Relaxed structures: I4/mmm In(001) on P63/mmc Ru(0001)

3 cells of In(001) on 5 of Ru(0001), with [110] along [1-100]; the film is strained by +0.0% and −3.8% in the plane and +4.3% along its normal. The learned potential PET-MAD placed the film on the substrate, for up to three pairs of terminations. DFT then relaxed up to 6 Å on each side of the interface, with the rest of the substrate held and the rest of the film rigid, and the same atoms of each slab alone.

The interface (In15Ru30), relaxed in r2SCAN+rVV10:
45
Lattice="0 4.6751 0 -6.7479 -2.3375 0 0 0 35.84" pbc="T T F"
Ru -6.747 -0.78 6.72
Ru -4.048 -0.78 6.72
Ru -5.397 1.557 6.72
Ru -2.698 1.557 6.72
Ru -1.349 3.895 6.72
Ru -5.398 -1.558 8.772
Ru -4.049 0.779 8.772
Ru -1.349 0.779 8.772
Ru -2.699 3.117 8.772
Ru 0 3.117 8.772
Ru -4.049 -0.78 10.923
Ru -5.399 1.557 10.923
Ru -2.7 1.557 10.923
Ru -0.001 1.557 10.923
Ru -1.35 3.895 10.923
Ru -5.4 -1.56 13.074
Ru -4.046 0.776 13.078
Ru -1.355 0.777 13.077
Ru -2.7 3.114 13.077
Ru -0.006 3.113 13.079
Ru -4.052 -0.789 15.198
Ru -5.403 1.548 15.184
Ru -0.004 1.549 15.194
Ru -2.705 1.565 15.202
Ru -1.352 3.901 15.201
Ru -5.402 -1.58 17.237
Ru -6.738 0.757 17.25
Ru -4.064 0.76 17.252
Ru -1.362 0.785 17.262
Ru -2.69 3.125 17.265
In -5.385 -0.254 19.588
In -3.072 1.812 19.605
In -0.95 4.157 19.604
In -3.149 -0.381 21.947
In -0.878 1.959 21.941
In -5.383 2.056 21.877
In -5.391 -0.366 24.307
In -3.141 1.972 24.307
In -0.892 4.309 24.307
In -3.142 -0.371 26.722
In -5.391 1.966 26.722
In -0.893 1.966 26.722
In -5.391 -0.367 29.149
In -3.141 1.971 29.149
In -0.892 4.308 29.149

The strained slab of I4/mmm In(001) alone (In15), relaxed in r2SCAN+rVV10:
15
Lattice="0 4.6751 0 -6.7479 -2.3375 0 0 0 23.04" pbc="T T F"
In -5.383 -0.363 6.68
In -3.134 1.974 6.68
In -0.884 4.312 6.68
In -3.134 -0.365 9.107
In -5.383 1.972 9.107
In -0.885 1.972 9.107
In -5.382 -0.364 11.518
In -3.132 1.973 11.518
In -0.883 4.311 11.518
In -3.133 -0.37 13.933
In -5.382 1.968 13.933
In -0.884 1.968 13.933
In -5.382 -0.365 16.36
In -3.132 1.972 16.36
In -0.883 4.31 16.36
